Relaxed structures from a DFT study of a Si dangling bond (backed by three C) near the interface of Al2O3 on 4H-SiC(0001)

They can include metastable forms and reference structures, such as a clean host or a free molecule. Learned potentials proposed many of the starting structures, and made any amorphous part.

A periodic cell (Al50C75H3O81Si75, charge -1), relaxed in r2SCAN:
284
Lattice="11.0974 0 0 -0.4268 11.0892 0 0.2194 0.2714 24.2736" pbc="T T T"
C 8.165 0.782 0.117
C 10.315 3.065 0.214
C 7.302 3.732 0.207
C 4.269 4.424 0.17
C 6.473 6.641 0.217
C 0.425 8.193 0.201
C 5.573 9.613 0.174
C 0.045 0.075 0.288
C 5.162 1.502 0.31
C 3.417 7.499 0.274
C 8.664 8.899 0.255
C 2.576 10.462 0.28
C 2.202 2.321 0.372
C 1.281 5.222 0.374
C 9.447 5.964 0.421
Si 6.472 0.25 0.802
Si 8.594 2.506 0.788
Si 5.595 3.255 0.839
Si 4.727 6.174 0.763
Si 6.878 8.386 0.788
Si 0.446 1.825 0.881
Si 7.718 5.434 0.9
Si 1.691 7.002 0.866
Si 3.911 9.193 0.9
Si 0.86 9.882 0.882
Si 8.987 10.667 0.853
Si 3.479 1.057 0.981
Si 2.625 4.04 1
Si 10.693 4.725 1.049
Si 9.902 7.685 0.984
C 6.456 0.282 2.72
C 8.587 2.507 2.72
C 5.589 3.254 2.745
C 4.722 6.21 2.702
C 6.893 8.424 2.708
C 3.46 1.044 2.823
C 0.479 1.789 2.773
C 2.605 4.01 2.844
C 7.719 5.457 2.784
C 1.738 6.953 2.771
C 9.869 7.692 2.837
C 3.878 9.191 2.773
C 0.902 9.911 2.772
C 9.01 10.653 2.751
C 10.705 4.726 2.878
Si 1.743 0.544 3.421
Si 9.856 1.288 3.396
Si 6.879 2.014 3.366
Si 3.9 2.774 3.438
Si 8.984 4.22 3.433
Si 6.005 4.981 3.388
Si 3.033 5.744 3.418
Si 8.147 7.19 3.406
Si 5.172 7.933 3.359
Si 2.174 8.677 3.413
Si 10.286 9.427 3.419
Si 7.303 10.148 3.378
Si 4.33 10.897 3.416
Si 0.897 3.496 3.462
Si 0.048 6.464 3.461
C 1.746 0.543 5.305
C 9.858 1.288 5.292
C 6.869 2.017 5.272
C 3.888 2.764 5.318
C 0.899 3.495 5.333
C 8.995 4.231 5.315
C 6.007 4.982 5.285
C 3.031 5.726 5.309
C 0.046 6.459 5.332
C 8.146 7.197 5.296
C 5.164 7.934 5.268
C 2.176 8.674 5.302
C 10.287 9.426 5.303
C 7.297 10.149 5.276
C 4.313 10.895 5.301
Si 6.447 0.292 5.92
Si 3.453 1.036 5.94
Si 0.468 1.77 5.95
Si 8.569 2.507 5.933
Si 5.599 3.256 5.925
Si 7.717 5.472 5.927
Si 4.738 6.215 5.929
Si 1.752 6.951 5.95
Si 9.856 7.698 5.932
Si 6.866 8.428 5.921
Si 3.886 9.166 5.927
Si 0.898 9.907 5.94
Si 9 10.653 5.926
Si 2.605 3.995 5.951
Si 10.71 4.729 5.951
C 6.435 0.289 7.803
C 3.447 1.037 7.819
C 0.468 1.766 7.822
C 8.563 2.508 7.814
C 5.6 3.26 7.808
C 2.602 3.987 7.832
C 10.711 4.728 7.822
C 7.726 5.478 7.804
C 4.738 6.213 7.816
C 1.751 6.942 7.829
C 9.856 7.699 7.804
C 6.861 8.426 7.806
C 3.881 9.166 7.819
C 0.901 9.899 7.816
C 8.996 10.652 7.804
Si 8.134 0.782 8.448
Si 5.161 1.531 8.436
Si 4.312 4.483 8.45
Si 9.433 5.976 8.448
Si 8.569 8.926 8.443
Si 2.161 2.26 8.497
Si 10.281 2.991 8.459
Si 7.305 3.767 8.459
Si 1.321 5.213 8.466
Si 6.45 6.699 8.46
Si 3.456 7.441 8.46
Si 0.465 8.173 8.458
Si 5.588 9.654 8.463
Si 2.599 10.406 8.461
Si 10.714 11.131 8.464
C 8.116 0.776 10.344
C 5.164 1.542 10.305
C 10.256 2.993 10.312
C 4.313 4.477 10.342
C 9.446 5.996 10.315
C 6.453 6.693 10.347
C 0.475 8.152 10.35
C 8.556 8.922 10.315
C 10.71 11.096 10.322
C 2.16 2.262 10.402
C 7.307 3.792 10.368
C 1.321 5.195 10.366
C 3.446 7.434 10.356
C 5.575 9.646 10.366
C 2.599 10.416 10.365
Si 8.562 2.511 10.888
Si 5.613 3.259 10.925
Si 10.678 4.71 10.94
Si 8.999 10.637 10.912
Si 6.401 0.288 10.98
Si 3.462 1.068 10.974
Si 2.604 3.977 10.959
Si 7.779 5.532 11.035
Si 4.75 6.207 10.95
Si 1.74 6.906 10.968
Si 9.847 7.714 10.961
Si 6.863 8.414 11.001
Si 3.865 9.159 10.96
Si 0.885 9.884 10.952
Si 0.398 1.734 11.188
H 4.72 6.186 12.443
O 10.59 4.704 12.529
O 6.18 0.324 12.609
O 8.447 2.475 12.555
O 5.62 3.195 12.598
O 2.785 4.026 12.643
O 1.834 6.862 12.636
O 9.739 7.891 12.616
O 6.899 8.276 12.602
O 3.748 9.244 12.618
O 0.888 9.669 12.6
O 9.049 10.677 12.552
O 3.644 1.149 12.656
O 8.004 5.696 12.671
Al 4.252 10.823 13.465
Al 9.672 1.123 13.615
Al 4.027 2.91 13.565
Al 8.117 7.436 13.557
Al 9.36 4.162 13.659
Al 1.998 8.488 13.667
Al 10.159 9.459 13.68
Al 6.943 2.381 13.755
Al 2.56 5.441 13.916
O 10.309 2.7 14.196
O 10.506 11.148 14.391
O 8.015 1.048 14.561
O 5.167 1.98 14.645
O 7.743 3.802 14.599
O 8.703 8.914 14.621
O 2.72 10.161 14.601
O 3.945 4.415 14.731
O 2.884 7.104 14.727
O 0.462 8.741 14.768
Al 1.117 11.107 14.837
O 2.064 1.725 14.898
Al 0.721 2.839 15.042
O 1.274 4.589 14.964
O 9.758 5.309 15.044
O 5.165 10.486 15.133
O 7.595 6.843 15.243
Al 7.941 5.166 15.726
Al 6.735 11.2 15.73
Al 0.14 5.529 15.967
Al 3.836 9.632 16.056
Al 4.772 1.381 16.239
Al 8.149 8.396 16.215
Al 4.451 4.408 16.412
Al 2.853 7.178 16.482
O 10.993 2.412 16.646
O 0.991 6.908 16.648
Al 0.38 8.634 16.583
O 0.606 10.686 16.594
O 6.238 4.407 16.765
O 4.546 8.016 16.817
O 2.328 8.898 16.849
O 6.433 1.388 16.881
O 7.374 10.028 16.884
O 3.492 11.134 17.031
O 4.079 2.783 17.134
O 9.709 8.469 17.149
O 8.884 5.071 17.314
O 3.265 5.549 17.268
Al 0.247 0.944 17.531
O 0.338 4.731 17.631
Al 6.863 2.96 17.673
Al 10.047 3.58 17.741
O 7.301 7.457 17.723
Al 1.933 10.454 17.844
O 8.539 2.631 18.075
Al 5.635 7.787 18.198
O 1.85 1.109 18.37
Al 1.876 5.191 18.396
Al 8.653 6.484 18.354
O 9.673 11.242 18.534
Al 3.285 2.125 18.561
O 0.585 9.084 18.614
Al 7.124 10.328 18.663
O 5.551 9.49 18.885
Al 9.904 9.083 18.965
O 10.622 2.649 19.249
O 2.38 3.57 19.187
O 6.174 3.463 19.35
Al 9.159 1.476 19.39
O 9.827 7.25 19.42
O 2.697 10.011 19.35
O 7.373 0.822 19.548
O 4.605 1.195 19.472
O 5.365 6.463 19.51
O 8.193 9.32 19.601
O 1.693 6.447 19.679
Al 4.312 10.478 19.664
O 8.142 5.515 19.762
Al 1.785 8.428 19.822
Al 6.481 5.119 19.932
Al 1.018 2.846 20.099
Al 5.932 2.049 20.439
O 3.386 8.134 20.596
Al 9.435 6.29 20.918
O 10.21 9.703 20.948
O 1.519 1.372 21.034
Al 4.429 6.893 21.051
O 9.619 1.162 21.196
O 0.69 4.184 21.185
Al 1.508 5.818 21.423
Al 8.517 9.191 21.397
O 4.516 10.331 21.431
Al 11.158 0.267 21.481
O 1.37 9.087 21.514
O 4.427 2.56 21.599
O 3.425 5.473 21.596
O 11.022 6.846 21.733
O 8.28 7.4 21.703
O 7.208 2.34 21.787
O 6.45 5.148 21.774
O 5.728 7.881 21.85
O 9.253 4.69 22.012
Al 3.028 9.333 22.033
O 7.269 10.362 21.962
Al 2.989 1.442 22.116
Al 8.262 0.943 22.377
Al 7.659 3.957 22.515
Al -0.007 8.528 22.523
Al 5.754 9.6 22.483
Al 3.937 4.064 22.612
Al 6.885 6.786 22.564
Al 10.849 4.199 22.729
O 2.754 10.96 23.026
O 0.385 0.346 23.136
O 3.515 8.04 23.119
O 9.361 9.146 23.113
O 2.601 2.815 23.17
O 1.23 5.256 23.216
H 5.356 1.765 23.49
H 9.719 6.283 23.607

A periodic cell (Al50C75H3O81Si75, net moment 1 μB), relaxed in r2SCAN:
284
Lattice="11.0974 0 0 -0.4268 11.0892 0 0.2194 0.2714 24.2736" pbc="T T T"
C 8.166 0.784 0.118
C 10.315 3.066 0.217
C 7.302 3.734 0.209
C 4.27 4.426 0.171
C 6.473 6.643 0.219
C 0.426 8.194 0.203
C 5.574 9.616 0.175
C 0.046 0.078 0.29
C 5.163 1.504 0.311
C 3.418 7.5 0.275
C 8.666 8.901 0.256
C 2.576 10.463 0.282
C 2.202 2.323 0.373
C 1.28 5.222 0.371
C 9.448 5.967 0.422
Si 6.473 0.253 0.8
Si 8.594 2.508 0.788
Si 5.596 3.258 0.838
Si 4.728 6.176 0.762
Si 6.879 8.388 0.787
Si 0.447 1.827 0.881
Si 7.719 5.437 0.899
Si 1.692 7.003 0.863
Si 3.912 9.195 0.898
Si 0.861 9.884 0.881
Si 8.988 10.67 0.852
Si 3.479 1.06 0.979
Si 2.626 4.043 0.998
Si 10.693 4.728 1.048
Si 9.902 7.687 0.984
C 6.458 0.286 2.722
C 8.589 2.511 2.723
C 5.591 3.258 2.746
C 4.724 6.214 2.703
C 6.895 8.428 2.71
C 3.462 1.048 2.824
C 0.48 1.793 2.776
C 2.607 4.014 2.845
C 7.721 5.46 2.785
C 1.739 6.957 2.772
C 9.87 7.696 2.839
C 3.879 9.194 2.773
C 0.903 9.914 2.774
C 9.012 10.657 2.752
C 10.707 4.73 2.879
Si 1.745 0.548 3.417
Si 9.858 1.292 3.392
Si 6.881 2.018 3.363
Si 3.902 2.779 3.433
Si 8.985 4.224 3.43
Si 6.007 4.986 3.385
Si 3.036 5.749 3.414
Si 8.149 7.194 3.405
Si 5.174 7.937 3.356
Si 2.176 8.681 3.409
Si 10.288 9.431 3.416
Si 7.305 10.152 3.375
Si 4.333 10.9 3.411
Si 0.899 3.501 3.459
Si 0.049 6.468 3.459
C 1.75 0.548 5.306
C 9.861 1.293 5.294
C 6.873 2.022 5.274
C 3.892 2.769 5.317
C 0.902 3.501 5.335
C 8.997 4.237 5.317
C 6.01 4.988 5.286
C 3.035 5.734 5.309
C 0.048 6.464 5.335
C 8.149 7.202 5.298
C 5.168 7.94 5.269
C 2.179 8.68 5.304
C 10.29 9.431 5.305
C 7.301 10.154 5.278
C 4.317 10.899 5.3
Si 6.451 0.297 5.914
Si 3.46 1.041 5.929
Si 0.471 1.776 5.939
Si 8.571 2.514 5.927
Si 5.604 3.263 5.92
Si 2.611 4.003 5.941
Si 10.711 4.735 5.946
Si 7.719 5.479 5.924
Si 4.742 6.222 5.925
Si 1.756 6.957 5.946
Si 9.857 7.703 5.929
Si 6.869 8.434 5.918
Si 3.89 9.171 5.923
Si 0.9 9.911 5.934
Si 9.004 10.657 5.92
C 6.44 0.295 7.801
C 3.457 1.042 7.814
C 0.474 1.774 7.824
C 8.567 2.517 7.817
C 5.605 3.267 7.808
C 2.61 3.999 7.828
C 10.713 4.734 7.828
C 7.729 5.485 7.806
C 4.743 6.222 7.816
C 1.755 6.949 7.83
C 9.859 7.705 7.806
C 6.866 8.434 7.808
C 3.885 9.173 7.819
C 0.904 9.904 7.82
C 9.002 10.659 7.808
Si 8.135 0.788 8.442
Si 5.171 1.539 8.43
Si 10.278 3.001 8.441
Si 4.322 4.494 8.445
Si 9.433 5.986 8.446
Si 8.572 8.931 8.442
Si 10.718 11.133 8.443
Si 2.183 2.273 8.458
Si 7.306 3.776 8.457
Si 1.326 5.223 8.463
Si 6.453 6.708 8.459
Si 3.461 7.448 8.458
Si 0.469 8.176 8.455
Si 5.592 9.661 8.462
Si 2.606 10.411 8.457
C 8.115 0.783 10.339
C 5.17 1.551 10.302
C 10.259 2.996 10.325
C 4.321 4.488 10.341
C 9.448 6.003 10.316
C 6.459 6.703 10.347
C 0.477 8.162 10.349
C 8.566 8.936 10.32
C 10.72 11.113 10.335
C 2.189 2.278 10.381
C 7.313 3.798 10.373
C 1.325 5.205 10.368
C 3.451 7.443 10.357
C 5.581 9.656 10.369
C 2.605 10.422 10.363
Si 0.454 1.766 10.933
Si 8.544 2.506 10.901
Si 5.615 3.267 10.93
Si 10.684 4.736 10.946
Si 8.987 10.651 10.916
Si 6.401 0.296 10.983
Si 3.484 1.062 10.97
Si 2.619 4.005 10.958
Si 7.779 5.541 11.039
Si 4.757 6.219 10.953
Si 1.747 6.919 10.972
Si 9.851 7.722 10.964
Si 6.867 8.422 11.004
Si 3.874 9.164 10.964
Si 0.904 9.879 10.96
H 4.724 6.191 12.445
O 10.58 4.699 12.53
O 6.185 0.351 12.617
O 3.636 1.148 12.647
O 8.424 2.451 12.562
O 5.605 3.196 12.602
O 2.776 4.02 12.639
O 1.835 6.869 12.637
O 9.744 7.895 12.619
O 6.906 8.288 12.604
O 3.759 9.254 12.617
O 0.889 9.673 12.604
O 9.059 10.722 12.55
O 7.997 5.703 12.671
Al 4.255 10.826 13.48
Al 4.011 2.903 13.572
Al 8.114 7.432 13.56
Al 9.58 1.046 13.734
Al 9.36 4.11 13.652
Al 2.005 8.485 13.683
Al 10.174 9.432 13.695
Al 6.908 2.361 13.753
Al 2.561 5.435 13.928
O 10.367 2.619 14.068
O 10.507 11.129 14.388
O 7.98 1.032 14.605
O 5.148 1.954 14.641
O 7.75 3.765 14.596
O 8.699 8.918 14.62
O 2.717 10.15 14.602
O 3.942 4.404 14.732
O 2.882 7.095 14.732
O 0.467 8.741 14.779
O 2.06 1.711 14.868
Al 1.115 11.087 14.866
Al 0.717 2.821 15.03
O 1.274 4.568 14.954
O 9.772 5.217 15.054
O 5.161 10.462 15.133
O 7.632 6.822 15.239
Al 7.95 5.137 15.728
Al 6.698 11.182 15.773
Al 0.145 5.5 15.977
Al 3.83 9.621 16.066
Al 8.149 8.387 16.221
Al 4.75 1.388 16.251
Al 4.451 4.408 16.417
Al 2.847 7.172 16.49
O 10.95 2.399 16.601
O 0.984 6.893 16.642
Al 0.376 8.621 16.604
O 0.593 10.697 16.606
O 6.242 4.392 16.756
O 4.537 8.01 16.822
O 6.41 1.384 16.892
O 2.316 8.893 16.85
O 7.369 10.015 16.899
O 3.478 11.13 17.022
O 4.064 2.788 17.136
O 9.705 8.462 17.151
O 8.893 5.071 17.318
O 3.263 5.544 17.268
Al 0.234 0.964 17.554
O 0.353 4.703 17.63
Al 6.854 2.953 17.69
Al 10.04 3.576 17.736
O 7.292 7.448 17.715
Al 1.922 10.458 17.849
O 8.534 2.631 18.083
Al 5.629 7.782 18.205
O 1.849 1.12 18.366
Al 1.881 5.182 18.408
Al 8.647 6.483 18.359
O 9.66 11.224 18.531
Al 3.286 2.13 18.577
O 0.58 9.077 18.611
Al 7.119 10.315 18.681
O 5.541 9.485 18.886
Al 9.898 9.085 18.974
O 10.647 2.606 19.208
O 2.386 3.571 19.203
Al 9.152 1.462 19.391
O 6.163 3.462 19.354
O 9.824 7.245 19.422
O 2.688 10.015 19.351
O 7.371 0.816 19.549
O 4.604 1.192 19.472
O 5.358 6.461 19.513
O 8.184 9.303 19.609
O 1.691 6.445 19.678
Al 4.305 10.473 19.67
O 8.134 5.512 19.763
Al 1.781 8.428 19.826
Al 6.474 5.118 19.94
Al 1.017 2.839 20.102
Al 5.923 2.049 20.45
O 3.384 8.139 20.595
Al 9.432 6.288 20.921
O 10.204 9.706 20.942
O 1.52 1.367 21.033
Al 4.423 6.896 21.057
O 9.62 1.169 21.193
O 0.673 4.18 21.178
Al 1.503 5.814 21.423
Al 8.517 9.186 21.404
O 4.513 10.334 21.435
Al 11.157 0.265 21.484
O 1.365 9.088 21.515
O 4.423 2.558 21.6
O 3.419 5.473 21.597
O 11.021 6.844 21.734
O 8.281 7.397 21.711
O 7.205 2.34 21.788
O 6.444 5.146 21.779
O 5.727 7.883 21.851
O 9.249 4.689 22.013
Al 3.024 9.334 22.036
O 7.271 10.363 21.964
Al 2.985 1.441 22.121
Al 8.263 0.945 22.377
Al 7.656 3.957 22.517
Al -0.005 8.522 22.527
Al 5.754 9.602 22.483
Al 3.936 4.065 22.612
Al 6.881 6.786 22.566
Al 10.843 4.196 22.729
O 2.751 10.96 23.03
O 0.383 0.356 23.138
O 3.513 8.038 23.119
O 9.366 9.148 23.114
O 2.6 2.817 23.171
O 1.226 5.251 23.215
H 5.357 1.767 23.491
H 9.719 6.285 23.609

A periodic cell (Al50C75H3O81Si75, charge +1), relaxed in r2SCAN:
284
Lattice="11.0974 0 0 -0.4268 11.0892 0 0.2194 0.2714 24.2736" pbc="T T T"
C 8.165 0.786 0.119
C 10.312 3.067 0.221
C 7.301 3.735 0.212
C 4.268 4.427 0.173
C 6.471 6.645 0.221
C 0.425 8.196 0.205
C 5.573 9.617 0.176
C 0.044 0.08 0.293
C 5.161 1.506 0.313
C 3.417 7.501 0.276
C 8.665 8.903 0.257
C 2.575 10.464 0.284
C 2.2 2.324 0.375
C 1.278 5.222 0.369
C 9.446 5.968 0.425
Si 6.472 0.254 0.797
Si 8.592 2.509 0.787
Si 5.594 3.26 0.837
Si 4.726 6.178 0.76
Si 6.878 8.39 0.785
Si 0.445 1.829 0.881
Si 7.717 5.439 0.897
Si 1.69 7.003 0.859
Si 3.91 9.196 0.897
Si 0.86 9.886 0.879
Si 8.986 10.672 0.851
Si 3.478 1.061 0.98
Si 2.624 4.044 0.996
Si 10.691 4.729 1.046
Si 9.901 7.688 0.983
C 6.456 0.289 2.724
C 8.587 2.513 2.726
C 5.589 3.261 2.748
C 4.722 6.217 2.705
C 6.893 8.431 2.712
C 3.459 1.05 2.827
C 0.478 1.796 2.781
C 2.604 4.017 2.847
C 7.719 5.463 2.787
C 1.737 6.959 2.773
C 9.868 7.698 2.841
C 3.877 9.196 2.775
C 0.901 9.917 2.776
C 9.01 10.66 2.755
C 10.705 4.733 2.881
Si 1.742 0.55 3.414
Si 9.855 1.296 3.389
Si 6.878 2.021 3.36
Si 3.9 2.782 3.429
Si 8.982 4.228 3.426
Si 6.004 4.989 3.383
Si 3.034 5.753 3.41
Si 8.146 7.197 3.402
Si 5.173 7.94 3.353
Si 2.174 8.683 3.405
Si 10.286 9.433 3.413
Si 7.303 10.154 3.372
Si 4.331 10.902 3.407
Si 0.897 3.504 3.456
Si 0.047 6.471 3.455
C 1.747 0.551 5.312
C 9.858 1.297 5.301
C 6.869 2.026 5.276
C 3.889 2.774 5.318
C 0.899 3.506 5.34
C 8.994 4.242 5.318
C 6.007 4.992 5.287
C 3.032 5.739 5.309
C 0.046 6.469 5.336
C 8.146 7.207 5.299
C 5.165 7.944 5.27
C 2.177 8.683 5.306
C 10.287 9.435 5.306
C 7.298 10.158 5.28
C 4.315 10.902 5.301
Si 6.448 0.301 5.911
Si 3.461 1.044 5.92
Si 0.468 1.78 5.929
Si 8.564 2.521 5.919
Si 5.601 3.268 5.917
Si 2.612 4.011 5.932
Si 10.706 4.742 5.937
Si 7.714 5.484 5.921
Si 4.74 6.227 5.922
Si 1.753 6.961 5.942
Si 9.853 7.706 5.925
Si 6.866 8.437 5.916
Si 3.889 9.174 5.919
Si 0.897 9.912 5.926
Si 8.999 10.658 5.913
C 6.438 0.3 7.801
C 3.46 1.044 7.814
C 0.471 1.78 7.846
C 8.557 2.523 7.819
C 5.601 3.273 7.809
C 2.61 4.009 7.829
C 10.708 4.745 7.828
C 7.724 5.491 7.807
C 4.739 6.228 7.817
C 1.752 6.953 7.831
C 9.855 7.711 7.807
C 6.862 8.44 7.809
C 3.882 9.178 7.819
C 0.902 9.904 7.823
C 8.995 10.661 7.811
Si 8.127 0.792 8.441
Si 5.174 1.545 8.43
Si 2.207 2.286 8.42
Si 10.254 3.028 8.408
Si 4.324 4.504 8.447
Si 9.423 5.996 8.445
Si 8.565 8.93 8.444
Si 10.708 11.113 8.414
Si 7.295 3.787 8.458
Si 1.323 5.233 8.463
Si 6.448 6.715 8.459
Si 3.459 7.454 8.459
Si 0.464 8.174 8.455
Si 5.589 9.666 8.462
Si 2.607 10.41 8.456
C 8.107 0.789 10.339
C 5.163 1.557 10.303
C 10.247 3.008 10.331
C 4.316 4.492 10.345
C 9.443 6.009 10.316
C 6.455 6.71 10.346
C 0.473 8.168 10.35
C 8.566 8.944 10.323
C 2.191 2.286 10.389
C 7.306 3.804 10.373
C 1.321 5.214 10.37
C 3.449 7.449 10.359
C 5.58 9.662 10.37
C 2.604 10.423 10.362
C 10.717 11.117 10.354
Si 0.456 1.78 10.549
Si 8.517 2.507 10.911
Si 5.606 3.272 10.942
Si 8.962 10.656 10.928
Si 6.393 0.3 10.988
Si 3.491 1.049 10.976
Si 2.618 4.029 10.971
Si 10.685 4.764 10.952
Si 7.771 5.549 11.044
Si 4.756 6.227 10.959
Si 1.749 6.93 10.98
Si 9.848 7.727 10.97
Si 6.863 8.426 11.009
Si 3.879 9.166 10.97
Si 0.92 9.868 10.973
O 10.563 4.695 12.527
H 4.723 6.197 12.45
O 6.187 0.364 12.621
O 3.624 1.141 12.643
O 8.408 2.469 12.562
O 5.589 3.191 12.61
O 2.765 4.013 12.643
O 1.835 6.872 12.64
O 9.746 7.893 12.623
O 6.906 8.298 12.607
O 3.769 9.26 12.619
O 0.894 9.665 12.607
O 9.063 10.737 12.552
O 7.981 5.713 12.67
Al 4.262 10.824 13.499
Al 3.991 2.885 13.594
Al 8.107 7.43 13.565
Al 9.36 4.069 13.652
Al 2.009 8.476 13.704
Al 10.193 9.403 13.719
Al 9.58 1.003 13.78
Al 6.896 2.348 13.758
Al 2.569 5.43 13.947
O 10.417 2.57 13.983
O 10.532 11.105 14.382
O 7.981 1.021 14.613
O 5.139 1.923 14.639
O 7.755 3.743 14.599
O 8.698 8.919 14.621
O 2.719 10.146 14.605
O 3.945 4.392 14.738
O 2.889 7.088 14.737
O 2.076 1.724 14.839
O 0.472 8.714 14.789
O 1.276 4.563 14.949
Al 1.134 11.097 14.892
Al 0.722 2.82 15.021
O 9.785 5.158 15.058
O 5.172 10.439 15.132
O 7.657 6.807 15.24
Al 7.958 5.12 15.734
Al 6.697 11.169 15.786
Al 0.15 5.487 15.987
Al 3.839 9.612 16.076
Al 8.154 8.38 16.229
Al 4.756 1.389 16.267
Al 4.461 4.409 16.426
Al 2.853 7.168 16.5
O 10.935 2.388 16.569
Al 0.383 8.608 16.623
O 0.6 10.714 16.612
O 0.991 6.879 16.65
O 6.256 4.384 16.753
O 4.54 8.004 16.826
O 2.317 8.89 16.849
O 6.418 1.382 16.892
O 7.374 10.007 16.905
O 3.484 11.125 17.017
O 4.073 2.789 17.143
O 9.71 8.453 17.151
O 8.909 5.074 17.32
O 3.271 5.54 17.27
Al 0.236 0.985 17.581
O 0.369 4.681 17.63
Al 6.86 2.948 17.702
Al 10.045 3.571 17.729
O 7.294 7.442 17.712
Al 1.926 10.463 17.852
O 8.542 2.633 18.094
Al 5.633 7.777 18.212
O 1.865 1.128 18.365
Al 1.889 5.179 18.414
Al 8.652 6.484 18.364
O 9.662 11.206 18.531
Al 3.299 2.137 18.591
O 0.583 9.074 18.607
Al 7.12 10.308 18.687
O 5.541 9.482 18.887
Al 9.899 9.091 18.978
O 10.681 2.562 19.169
O 2.398 3.574 19.215
Al 9.155 1.448 19.391
O 6.165 3.46 19.357
O 9.828 7.247 19.426
O 2.689 10.016 19.352
O 7.377 0.811 19.546
O 4.613 1.19 19.472
O 5.359 6.459 19.516
O 8.183 9.294 19.613
O 1.693 6.444 19.679
Al 4.306 10.469 19.675
O 8.136 5.511 19.765
Al 1.782 8.427 19.828
Al 6.476 5.118 19.945
Al 1.026 2.833 20.101
Al 5.923 2.049 20.457
O 3.386 8.141 20.596
Al 9.434 6.288 20.924
O 10.204 9.707 20.944
O 1.525 1.363 21.035
Al 4.422 6.895 21.059
O 9.626 1.176 21.191
O 0.664 4.175 21.17
Al 1.501 5.81 21.422
Al 8.517 9.184 21.407
O 4.513 10.336 21.439
Al 11.16 0.265 21.486
O 1.365 9.091 21.516
O 4.423 2.557 21.602
O 3.417 5.473 21.599
O 11.024 6.843 21.737
O 8.283 7.395 21.716
O 7.206 2.339 21.791
O 6.443 5.146 21.782
O 5.727 7.883 21.853
O 9.247 4.688 22.016
Al 3.024 9.334 22.038
O 7.273 10.364 21.965
Al 2.987 1.439 22.124
Al 8.266 0.946 22.375
Al 7.655 3.957 22.518
Al -0.005 8.521 22.526
Al 5.756 9.603 22.483
Al 3.935 4.066 22.611
Al 6.881 6.786 22.567
Al 10.841 4.19 22.727
O 2.75 10.959 23.035
O 0.382 0.366 23.142
O 3.512 8.038 23.121
O 9.366 9.152 23.117
O 2.6 2.815 23.174
O 1.225 5.243 23.213
H 5.354 1.769 23.493
H 9.719 6.286 23.61
